Relaxed structures from a DFT study of these cases:
- a Ga dangling bond (backed by three N) with added F near the interface of SiO2 on the polar faces of GaN
- a Ga dangling bond (backed by three N) near the interface of SiO2 on the polar faces of GaN

They can include metastable forms and reference structures, such as a clean host or a free molecule. Learned potentials proposed many of the starting structures, and made any amorphous part.

A periodic cell (FGa79H5N75O73Si33), relaxed in r2SCAN:
266
Lattice="11.4786 0 0 -0.4415 11.4701 0 0.483 -0.349 25.1699" pbc="T T T"
N 2.294 8.857 0.435
N 8.449 7.211 0.509
N 4.583 11.121 0.603
N 9.37 4.191 0.699
N 6.239 4.889 0.744
N 3.213 5.742 0.716
N 0.108 6.49 0.714
N 5.402 8.019 0.687
N 1.879 0.47 0.842
N 0.999 3.477 0.847
N 10.7 9.571 0.823
N 7.709 10.362 0.841
N 10.303 1.196 0.904
N 7.185 1.933 0.895
N 4.1 2.73 0.965
Ga 4.063 9.355 1.219
Ga 3.708 0.89 1.35
Ga 8.003 5.441 1.267
Ga 1.871 7.071 1.264
Ga 10.243 7.743 1.254
Ga 7.188 8.556 1.327
Ga 1.019 10.097 1.315
Ga 6.747 0.12 1.386
Ga 8.965 2.439 1.433
Ga 2.753 4.003 1.436
Ga 11.112 4.748 1.361
Ga 4.987 6.21 1.373
Ga 0.553 1.711 1.497
Ga 5.87 3.194 1.526
Ga 9.443 10.895 1.491
N 1.888 7.05 3.248
N 10.238 7.78 3.243
N 4.08 9.319 3.221
N 6.741 0.123 3.345
N 3.668 0.893 3.329
N 11.134 4.728 3.319
N 8.045 5.5 3.256
N 4.974 6.26 3.314
N 7.176 8.54 3.281
N 1.011 10.072 3.278
N 0.572 1.681 3.417
N 8.939 2.44 3.384
N 5.857 3.195 3.44
N 2.756 3.981 3.369
N 9.405 10.848 3.414
Ga 3.204 5.774 3.949
Ga 0.109 6.529 3.902
Ga 8.494 7.265 3.937
Ga 5.401 8.052 3.929
Ga 2.337 8.818 3.933
Ga 10.73 9.545 3.946
Ga 1.901 0.378 3.961
Ga 10.275 1.172 4.02
Ga 7.18 1.901 4.011
Ga 4.072 2.681 4.002
Ga 0.988 3.478 3.995
Ga 9.36 4.242 3.959
Ga 6.302 5.002 3.984
Ga 7.624 10.318 3.975
Ga 4.533 11.081 3.96
N 1.886 0.373 5.913
N 7.165 1.909 5.948
N 0.986 3.461 5.928
N 9.353 4.241 5.908
N 6.288 5.003 5.933
N 3.218 5.758 5.898
N 0.118 6.526 5.875
N 8.492 7.275 5.901
N 5.413 8.044 5.906
N 2.341 8.821 5.898
N 10.734 9.557 5.9
N 7.624 10.32 5.932
N 4.537 11.083 5.923
N 10.273 1.159 5.963
N 4.068 2.688 5.953
Ga 8.932 2.445 6.54
Ga 11.129 4.735 6.514
Ga 1.899 7.031 6.512
Ga 10.257 7.792 6.536
Ga 6.742 0.123 6.578
Ga 3.642 0.882 6.553
Ga 0.582 1.662 6.554
Ga 5.852 3.211 6.554
Ga 2.742 3.989 6.555
Ga 8.041 5.508 6.59
Ga 4.967 6.267 6.587
Ga 7.176 8.544 6.577
Ga 4.102 9.309 6.582
Ga 1.004 10.073 6.575
Ga 9.404 10.819 6.553
N 1.928 7.023 8.448
N 6.749 0.126 8.537
N 3.634 0.883 8.5
N 0.599 1.652 8.502
N 8.921 2.44 8.468
N 5.847 3.218 8.5
N 2.713 3.991 8.503
N 11.114 4.722 8.451
N 10.248 7.795 8.49
N 7.184 8.549 8.545
N 1.008 10.073 8.549
N 9.425 10.808 8.505
N 8.017 5.505 8.554
N 4.964 6.259 8.565
N 4.118 9.31 8.558
Ga 10.274 1.167 9.042
Ga 4.058 2.699 9.043
Ga 0.144 6.519 8.995
Ga 7.166 1.934 9.136
Ga 0.937 3.451 9.126
Ga 9.354 4.213 9.123
Ga 2.328 8.781 9.149
Ga 1.897 0.381 9.229
Ga 6.258 4.972 9.245
Ga 3.196 5.743 9.21
Ga 8.5 7.276 9.204
Ga 5.447 8.022 9.221
Ga 10.737 9.538 9.211
Ga 7.666 10.335 9.181
Ga 4.529 11.127 9.157
N 10.273 1.193 10.921
N 4.021 2.726 10.93
N 0.21 6.532 10.859
N 7.141 1.943 11.082
N 0.837 3.453 11.116
N 9.334 4.202 11.061
N 2.373 8.76 11.097
N 7.74 10.366 11.128
N 4.51 11.156 11.148
N 1.921 0.371 11.242
N 3.193 5.679 11.196
N 8.498 7.262 11.183
N 5.468 8.037 11.241
N 6.213 4.945 11.256
N 10.783 9.482 11.255
Ga 4.117 9.339 11.504
Ga 2.646 3.853 11.617
Ga 11.073 4.856 11.57
Ga 6.787 0.154 11.714
Ga 8.939 2.403 11.673
Ga 5.745 3.105 11.729
Ga 10.336 7.601 11.673
Ga 9.55 10.92 11.691
Ga 3.689 1.066 11.821
Ga 0.499 1.585 11.783
Ga 8.011 5.443 11.781
Ga 1.864 6.982 11.813
Ga 7.265 8.616 11.896
Ga 1.097 10.021 11.904
Ga 4.919 6.245 11.973
F 2.257 2.53 13.018
O 10.63 6.032 13.048
O 10.988 0.33 13.209
O 4.949 2.076 13.212
H 1.632 6.947 13.318
O 8.958 1.991 13.442
O 6.665 -0.161 13.459
O 8.193 5.283 13.57
O 1.504 9.781 13.65
O 7.414 8.93 13.69
O 4.844 6.368 13.792
Si 9.617 5.568 14.247
Si 9.843 0.928 14.268
Si 7.095 10.353 14.411
Si 5.006 2.437 14.819
O 8.523 11.112 14.752
O 6.1 3.651 14.89
O 3.177 8.067 14.889
Si 2.41 9.494 14.936
O 10.174 4.252 14.976
O 3.578 10.634 14.959
Si 3.932 6.651 15.096
O 2.806 5.452 15.178
O 3.567 2.938 15.346
O 9.637 6.828 15.267
O 10.583 1.678 15.494
O 5.462 1.198 15.743
O 1.007 3.476 15.709
O 6.129 10.235 15.723
Si 2.513 4.027 15.901
Si 10.915 3.201 15.952
O 7.38 5.861 16.039
Si 4.765 11.079 15.979
Si 6.808 4.326 16.181
O 1.558 9.558 16.296
Si 8.54 6.957 16.435
O 4.745 6.732 16.535
O 8.212 8.536 16.649
O 7.945 3.312 16.708
O 10.525 9.882 16.856
O 5.664 4.436 17.331
O 10.381 3.36 17.493
O 2.672 4.227 17.471
Si 0.518 9.591 17.505
Si 9.043 9.663 17.486
O 4.253 10.799 17.487
O 8.136 10.99 17.679
Si 5.284 5.928 17.866
O 9.139 6.483 17.863
Si 8.847 3.217 18.06
O 0.536 8.164 18.297
O 0.942 10.787 18.532
O 6.621 6.454 18.673
O 8.589 1.833 18.836
Si 2.773 4.893 18.917
Si 4.898 -0.184 19.019
Si 8.03 0.328 18.992
O 4.1 5.833 18.957
O 9.389 9.201 19.008
O 6.439 0.277 19.142
O 8.375 4.38 19.096
Si 8.152 5.989 19.056
O 1.479 5.812 19.224
O 4.003 1.148 19.272
Si 1.001 7.31 19.599
O 2.919 3.647 19.911
O 4.052 10.042 20.005
Si 1.216 -0.135 20.057
O 2.273 8.066 20.245
O 1.652 1.41 20.266
Si 3.137 2.097 20.271
O 8.168 11.089 20.338
Si 9.447 10.109 20.358
O 8.607 6.641 20.454
O 10.718 11.098 20.479
O 11.24 7.146 20.652
Si 2.89 9.388 20.945
O 1.714 10.491 21.062
Si 9.778 7.374 21.3
O 9.49 8.961 21.481
O 3.963 2.199 21.655
O 5.341 0.036 22.328
O 3.255 8.936 22.471
Si 4.827 1.478 22.797
O 9.664 6.756 22.821
O 5.732 8.96 23.407
O 4.915 4.468 23.504
O 11.058 4.59 23.539
O 1.126 7.647 23.499
O 6.045 2.236 23.566
O 9.771 2.229 23.615
O 8.359 4.417 23.629
O 2.322 5.041 23.558
O 1.112 1.189 23.724
O 6.971 6.562 23.652
O 7.781 -0.246 23.799
O 4.273 6.909 23.798
O 8.318 8.635 23.826
Si 2.291 8.703 23.775
Ga 5.593 10.7 23.776
O 9.905 10.652 23.822
O 3.69 1.041 23.939
Ga 0.758 5.9 23.923
Si 8.526 7.05 23.937
O 1.638 10.2 23.868
Si 9.786 3.769 24.043
Ga 6.6 4.003 23.963
Ga 10.848 0.893 24.099
Si 3.772 5.382 24.088
Si 5.732 7.558 24.085
Si 8.438 10.17 24.239
Si 2.305 0.28 24.25
H 7.637 1.551 25.039
H 1.493 3.076 24.993
H 11.128 9.342 24.976
H 4.663 2.405 25.119

A periodic cell (FGa79H5N75O73Si33, charge +2), relaxed in r2SCAN:
266
Lattice="11.4786 0 0 -0.4415 11.4701 0 0.483 -0.349 25.1699" pbc="T T T"
N 2.291 8.864 0.432
N 8.445 7.218 0.512
N 4.58 11.129 0.604
N 9.367 4.199 0.701
N 6.236 4.9 0.744
N 3.212 5.749 0.717
N 0.104 6.497 0.709
N 5.397 8.026 0.684
N 1.876 0.477 0.843
N 0.996 3.485 0.849
N 10.695 9.577 0.824
N 7.707 10.369 0.846
N 10.301 1.202 0.904
N 7.182 1.941 0.894
N 4.093 2.737 0.957
Ga 10.238 7.749 1.244
Ga 4.058 9.361 1.211
Ga 3.703 0.896 1.343
Ga 8.003 5.451 1.263
Ga 1.864 7.08 1.253
Ga 7.185 8.563 1.318
Ga 1.014 10.105 1.307
Ga 6.746 0.128 1.38
Ga 8.965 2.447 1.426
Ga 2.747 4.013 1.432
Ga 11.109 4.758 1.352
Ga 4.984 6.223 1.369
Ga 0.55 1.719 1.491
Ga 5.864 3.203 1.515
Ga 9.441 10.904 1.486
N 1.886 7.057 3.247
N 10.237 7.786 3.242
N 4.079 9.328 3.22
N 6.739 0.131 3.344
N 3.667 0.901 3.329
N 11.134 4.735 3.319
N 8.044 5.506 3.258
N 4.973 6.267 3.315
N 7.176 8.546 3.279
N 1.009 10.08 3.276
N 0.571 1.689 3.418
N 8.937 2.447 3.385
N 5.854 3.201 3.434
N 2.755 3.989 3.37
N 9.405 10.854 3.415
Ga 3.203 5.782 3.946
Ga 0.109 6.535 3.896
Ga 8.495 7.271 3.933
Ga 5.402 8.06 3.922
Ga 2.336 8.826 3.926
Ga 10.732 9.55 3.941
Ga 1.901 0.384 3.958
Ga 10.275 1.178 4.016
Ga 7.178 1.907 4.005
Ga 4.072 2.687 4
Ga 0.987 3.484 3.993
Ga 9.362 4.248 3.955
Ga 6.302 5.006 3.979
Ga 7.624 10.323 3.967
Ga 4.532 11.088 3.957
N 1.886 0.384 5.915
N 7.161 1.919 5.945
N 0.987 3.469 5.931
N 9.356 4.25 5.91
N 6.29 5.008 5.931
N 3.217 5.769 5.9
N 0.117 6.533 5.874
N 8.493 7.282 5.901
N 5.413 8.054 5.901
N 2.34 8.834 5.895
N 10.738 9.564 5.9
N 7.623 10.328 5.927
N 4.534 11.094 5.925
N 10.272 1.168 5.965
N 4.066 2.698 5.955
Ga 8.926 2.457 6.538
Ga 11.13 4.745 6.519
Ga 1.893 7.048 6.505
Ga 10.257 7.801 6.535
Ga 9.401 10.826 6.547
Ga 6.741 0.133 6.574
Ga 3.639 0.896 6.559
Ga 0.581 1.673 6.558
Ga 5.847 3.221 6.559
Ga 2.74 4 6.56
Ga 8.04 5.516 6.591
Ga 4.971 6.279 6.579
Ga 7.174 8.553 6.574
Ga 4.099 9.319 6.578
Ga 1.003 10.089 6.58
N 1.928 7.043 8.442
N 6.756 0.134 8.533
N 3.636 0.896 8.51
N 0.598 1.656 8.51
N 8.913 2.449 8.467
N 5.841 3.224 8.506
N 2.713 4.005 8.509
N 11.124 4.724 8.462
N 10.256 7.799 8.49
N 7.19 8.552 8.54
N 9.428 10.806 8.497
N 8.022 5.507 8.556
N 4.981 6.268 8.551
N 4.122 9.314 8.555
N 1.012 10.09 8.56
Ga 10.265 1.166 9.026
Ga 0.151 6.522 8.999
Ga 7.16 1.94 9.146
Ga 4.054 2.712 9.069
Ga 9.362 4.214 9.133
Ga 4.538 11.129 9.148
Ga 1.904 0.397 9.246
Ga 0.947 3.449 9.152
Ga 3.209 5.769 9.185
Ga 8.508 7.279 9.205
Ga 5.455 8.027 9.223
Ga 2.333 8.797 9.156
Ga 10.743 9.542 9.22
Ga 7.671 10.336 9.178
Ga 6.261 4.974 9.254
N 10.232 1.184 10.9
N 0.23 6.526 10.866
N 3.998 2.748 10.957
N 7.121 1.949 11.092
N 0.859 3.428 11.144
N 9.352 4.201 11.068
N 3.225 5.745 11.139
N 2.376 8.789 11.107
N 7.742 10.359 11.122
N 4.524 11.154 11.127
N 8.509 7.26 11.175
N 5.479 8.047 11.237
N 1.928 0.413 11.296
N 6.217 4.944 11.261
N 10.789 9.484 11.257
Ga 4.129 9.346 11.523
Ga 2.67 3.965 11.64
Ga 11.096 4.846 11.607
Ga 6.794 0.154 11.722
Ga 0.429 1.576 11.741
Ga 8.918 2.412 11.684
Ga 10.342 7.595 11.696
Ga 9.534 10.911 11.702
Ga 3.743 1.053 11.804
Ga 5.722 3.113 11.77
Ga 8.015 5.447 11.79
Ga 1.882 7.008 11.793
Ga 7.27 8.61 11.899
Ga 1.089 10.044 11.937
Ga 4.931 6.265 11.982
O 10.635 6.057 13.047
O 10.972 0.342 13.189
O 4.891 2.037 13.228
F 2.398 3.514 13.339
H 1.693 6.882 13.312
O 8.924 1.965 13.435
O 6.199 11.223 13.441
O 8.213 5.271 13.566
O 7.443 8.895 13.685
O 1.483 9.764 13.668
O 4.855 6.368 13.792
Si 9.825 0.922 14.273
Si 9.633 5.564 14.259
Si 7.097 10.307 14.42
O 8.515 11.092 14.729
Si 4.998 2.401 14.853
O 6.086 3.626 14.87
O 10.21 4.232 14.933
O 3.157 8.041 14.85
Si 2.406 9.475 14.949
O 3.582 10.605 14.956
Si 3.948 6.646 15.11
O 2.855 5.436 15.233
O 9.651 6.814 15.279
O 10.569 1.669 15.488
O 3.592 2.858 15.48
O 5.517 1.147 15.718
O 1.016 3.435 15.726
O 6.127 10.18 15.72
Si 2.521 3.993 15.908
Si 10.923 3.19 15.951
O 7.384 5.853 16.016
Si 4.773 11.042 15.982
Si 6.795 4.323 16.163
O 1.564 9.533 16.309
Si 8.54 6.946 16.44
O 4.776 6.782 16.529
O 8.218 8.528 16.639
O 7.928 3.31 16.695
O 10.527 9.871 16.852
O 5.639 4.456 17.297
O 10.364 3.369 17.475
O 2.628 4.234 17.483
Si 0.514 9.577 17.514
Si 9.046 9.652 17.486
O 4.248 10.783 17.486
O 8.134 10.978 17.667
Si 5.285 5.946 17.857
O 9.134 6.474 17.867
Si 8.834 3.215 18.048
O 0.532 8.153 18.307
O 0.941 10.775 18.536
O 6.621 6.451 18.671
O 8.59 1.826 18.816
Si 2.767 4.906 18.919
O 4.088 5.854 18.933
Si 4.898 -0.181 19.012
Si 8.029 0.324 18.977
O 9.391 9.194 19.009
O 6.437 0.28 19.126
O 8.359 4.37 19.091
Si 8.148 5.979 19.06
O 4.002 1.15 19.265
O 1.479 5.816 19.264
Si 0.996 7.315 19.617
O 2.943 3.659 19.911
O 4.058 10.058 20.02
Si 1.206 -0.127 20.051
O 1.631 1.426 20.231
Si 3.119 2.1 20.243
O 2.26 8.087 20.266
O 8.164 11.091 20.328
Si 9.439 10.107 20.356
O 8.604 6.627 20.462
O 10.716 11.088 20.489
O 11.236 7.158 20.671
Si 2.883 9.412 20.945
O 1.723 10.533 21.071
Si 9.768 7.379 21.298
O 9.462 8.961 21.485
O 3.914 2.179 21.654
O 5.408 0.076 22.316
O 3.254 8.98 22.485
Si 4.802 1.488 22.779
O 9.667 6.765 22.83
O 5.719 8.966 23.405
O 4.914 4.471 23.502
O 11.065 4.578 23.541
O 1.131 7.642 23.492
O 9.749 2.226 23.633
O 6.005 2.273 23.555
O 8.367 4.432 23.627
O 2.316 5.029 23.567
O 1.113 1.208 23.734
O 6.965 6.557 23.655
O 7.774 -0.234 23.814
O 4.274 6.904 23.787
O 8.293 8.639 23.837
Si 2.277 8.714 23.768
Ga 5.59 10.702 23.784
O 9.903 10.653 23.829
O 3.703 0.987 23.927
Ga 0.751 5.901 23.904
Si 8.524 7.054 23.933
O 1.592 10.195 23.884
Si 9.787 3.769 24.041
Ga 6.612 4.053 23.955
Ga 10.846 0.897 24.086
Si 3.762 5.384 24.088
Si 5.729 7.562 24.078
Si 2.292 0.275 24.247
Si 8.434 10.174 24.238
H 7.648 1.556 25.037
H 1.488 3.085 24.994
H 11.123 9.351 24.977
H 4.655 2.415 25.112

A periodic cell (FGa79H5N75O73Si33, charge +1, net moment 1 μB), relaxed in r2SCAN:
266
Lattice="11.4786 0 0 -0.4415 11.4701 0 0.483 -0.349 25.1699" pbc="T T T"
N 2.294 8.862 0.431
N 8.448 7.217 0.511
N 4.584 11.126 0.606
N 9.37 4.197 0.698
N 6.239 4.897 0.743
N 3.215 5.746 0.715
N 0.107 6.494 0.709
N 5.4 8.024 0.684
N 1.879 0.474 0.843
N 0.999 3.481 0.848
N 10.698 9.574 0.825
N 7.71 10.367 0.845
N 10.304 1.2 0.904
N 7.185 1.939 0.895
N 4.096 2.733 0.956
Ga 10.243 7.747 1.25
Ga 4.061 9.358 1.217
Ga 3.706 0.893 1.349
Ga 8.007 5.448 1.268
Ga 1.868 7.076 1.259
Ga 7.188 8.561 1.324
Ga 1.017 10.101 1.313
Ga 6.75 0.126 1.388
Ga 8.968 2.444 1.432
Ga 2.75 4.009 1.435
Ga 11.112 4.753 1.357
Ga 4.987 6.219 1.373
Ga 0.553 1.716 1.496
Ga 5.867 3.199 1.518
Ga 9.444 10.901 1.492
N 1.888 7.056 3.246
N 10.239 7.785 3.242
N 4.08 9.326 3.22
N 6.74 0.13 3.346
N 3.668 0.9 3.33
N 11.135 4.733 3.318
N 8.046 5.505 3.257
N 4.975 6.265 3.314
N 7.177 8.545 3.279
N 1.011 10.078 3.277
N 0.572 1.686 3.419
N 8.939 2.446 3.386
N 5.856 3.2 3.433
N 2.756 3.987 3.369
N 9.406 10.853 3.416
Ga 3.204 5.78 3.947
Ga 0.109 6.533 3.898
Ga 8.496 7.27 3.935
Ga 5.402 8.059 3.924
Ga 2.337 8.824 3.929
Ga 10.732 9.549 3.944
Ga 1.901 0.383 3.961
Ga 10.276 1.177 4.02
Ga 7.179 1.909 4.008
Ga 4.073 2.687 4.002
Ga 0.988 3.483 3.995
Ga 9.362 4.248 3.958
Ga 6.303 5.005 3.98
Ga 7.625 10.323 3.971
Ga 4.533 11.087 3.959
N 1.887 0.382 5.916
N 7.163 1.918 5.946
N 0.987 3.467 5.93
N 9.357 4.248 5.91
N 6.292 5.006 5.93
N 3.219 5.767 5.898
N 0.118 6.53 5.874
N 8.495 7.281 5.9
N 5.414 8.053 5.899
N 2.341 8.832 5.894
N 10.739 9.562 5.9
N 7.624 10.326 5.928
N 4.535 11.093 5.925
N 10.273 1.166 5.966
N 4.067 2.696 5.955
Ga 8.928 2.455 6.538
Ga 11.132 4.741 6.519
Ga 1.895 7.045 6.504
Ga 10.259 7.798 6.535
Ga 9.403 10.823 6.547
Ga 6.744 0.131 6.573
Ga 3.641 0.894 6.558
Ga 0.582 1.67 6.557
Ga 5.849 3.22 6.558
Ga 2.742 3.998 6.558
Ga 8.042 5.513 6.591
Ga 4.973 6.277 6.577
Ga 7.177 8.551 6.573
Ga 4.102 9.316 6.577
Ga 1.005 10.085 6.578
N 1.926 7.043 8.438
N 6.755 0.134 8.532
N 3.636 0.896 8.51
N 0.597 1.655 8.51
N 8.913 2.449 8.467
N 5.84 3.224 8.506
N 2.713 4.005 8.507
N 11.123 4.722 8.461
N 4.981 6.269 8.547
N 10.256 7.798 8.49
N 7.19 8.552 8.539
N 9.428 10.806 8.497
N 8.022 5.506 8.556
N 4.122 9.313 8.553
N 1.011 10.089 8.558
Ga 10.262 1.167 9.022
Ga 0.15 6.521 8.998
Ga 7.159 1.942 9.143
Ga 4.053 2.714 9.065
Ga 0.946 3.45 9.149
Ga 9.361 4.215 9.131
Ga 4.537 11.129 9.143
Ga 1.902 0.396 9.24
Ga 3.208 5.772 9.18
Ga 8.507 7.279 9.203
Ga 5.455 8.027 9.218
Ga 2.331 8.796 9.151
Ga 10.742 9.541 9.215
Ga 7.669 10.336 9.175
Ga 6.259 4.976 9.251
N 10.231 1.181 10.898
N 0.228 6.522 10.864
N 3.996 2.747 10.955
N 7.12 1.95 11.091
N 0.863 3.425 11.145
N 9.35 4.201 11.068
N 3.224 5.751 11.13
N 2.374 8.79 11.102
N 7.74 10.36 11.12
N 4.525 11.152 11.125
N 8.508 7.261 11.176
N 5.479 8.046 11.235
N 1.927 0.41 11.294
N 6.215 4.947 11.261
N 10.789 9.483 11.256
Ga 4.127 9.342 11.511
Ga 2.672 3.972 11.631
Ga 11.097 4.843 11.602
Ga 6.796 0.153 11.716
Ga 0.43 1.574 11.728
Ga 8.918 2.411 11.678
Ga 10.344 7.592 11.686
Ga 9.534 10.908 11.694
Ga 3.743 1.049 11.792
Ga 5.722 3.114 11.761
Ga 8.016 5.445 11.784
Ga 1.881 7.006 11.795
Ga 7.271 8.611 11.894
Ga 1.091 10.039 11.931
Ga 4.927 6.264 11.98
O 10.635 6.049 13.049
O 10.968 0.337 13.189
O 4.884 2.043 13.227
F 2.41 3.59 13.348
H 1.685 6.905 13.309
O 8.929 1.975 13.435
O 6.202 11.249 13.443
O 8.204 5.281 13.566
O 7.44 8.907 13.683
O 1.485 9.767 13.666
O 4.841 6.374 13.792
Si 9.825 0.925 14.267
Si 9.626 5.566 14.253
Si 7.092 10.32 14.412
O 8.511 11.102 14.737
Si 4.99 2.406 14.848
O 6.084 3.628 14.871
O 10.189 4.237 14.947
O 3.166 8.056 14.877
Si 2.405 9.483 14.949
O 3.574 10.623 14.959
Si 3.948 6.654 15.117
O 2.853 5.453 15.274
O 9.647 6.818 15.277
O 10.572 1.671 15.484
O 3.586 2.865 15.476
O 5.512 1.159 15.723
O 1.009 3.45 15.72
O 6.123 10.188 15.715
Si 10.919 3.194 15.947
Si 2.518 4 15.915
O 7.387 5.847 16.023
Si 4.771 11.052 15.977
Si 6.793 4.319 16.163
O 1.556 9.55 16.307
Si 8.539 6.945 16.438
O 4.792 6.788 16.532
O 8.212 8.525 16.645
O 7.922 3.303 16.7
O 10.518 9.877 16.856
O 5.639 4.452 17.3
O 10.363 3.362 17.477
O 2.618 4.189 17.5
Si 0.508 9.585 17.511
Si 9.037 9.653 17.486
O 4.253 10.79 17.486
O 8.121 10.976 17.673
Si 5.284 5.944 17.854
O 9.135 6.474 17.867
Si 8.834 3.211 18.048
O 0.529 8.161 18.304
O 0.933 10.782 18.537
O 6.619 6.445 18.677
O 8.589 1.825 18.823
Si 2.762 4.896 18.917
O 4.083 5.846 18.926
Si 4.891 -0.171 19.011
Si 8.022 0.324 18.983
O 9.384 9.196 19.009
O 6.43 0.29 19.137
O 8.363 4.369 19.092
Si 8.148 5.978 19.059
O 1.477 5.819 19.25
O 3.993 1.16 19.257
Si 0.997 7.316 19.61
O 2.935 3.669 19.938
O 4.046 10.069 20.02
Si 1.2 -0.125 20.053
O 1.629 1.426 20.238
Si 3.115 2.106 20.247
O 2.261 8.087 20.259
O 8.156 11.087 20.332
Si 9.435 10.108 20.357
O 8.606 6.626 20.46
O 10.707 11.095 20.486
O 11.237 7.158 20.665
Si 2.877 9.412 20.946
O 1.71 10.524 21.07
Si 9.77 7.377 21.299
O 9.467 8.96 21.483
O 3.922 2.169 21.652
O 5.415 0.068 22.321
O 3.252 8.977 22.481
Si 4.806 1.479 22.781
O 9.667 6.765 22.828
O 5.72 8.963 23.404
O 4.917 4.465 23.5
O 11.064 4.582 23.536
O 1.136 7.637 23.489
O 9.762 2.225 23.624
O 6.009 2.268 23.55
O 8.369 4.422 23.62
O 2.321 5.027 23.564
O 1.117 1.202 23.73
O 6.97 6.557 23.655
O 7.779 -0.237 23.81
O 4.279 6.899 23.784
O 8.298 8.64 23.833
Si 2.28 8.71 23.772
Ga 5.596 10.697 23.795
O 9.906 10.653 23.825
O 3.704 0.982 23.925
Ga 0.756 5.897 23.912
Si 8.527 7.057 23.937
O 1.595 10.192 23.881
Si 9.79 3.767 24.041
Ga 6.614 4.052 23.962
Ga 10.851 0.895 24.094
Si 3.766 5.38 24.09
Si 5.732 7.56 24.081
Si 8.439 10.175 24.241
Si 2.294 0.27 24.25
H 7.652 1.552 25.039
H 1.491 3.08 24.994
H 11.127 9.348 24.978
H 4.656 2.41 25.111
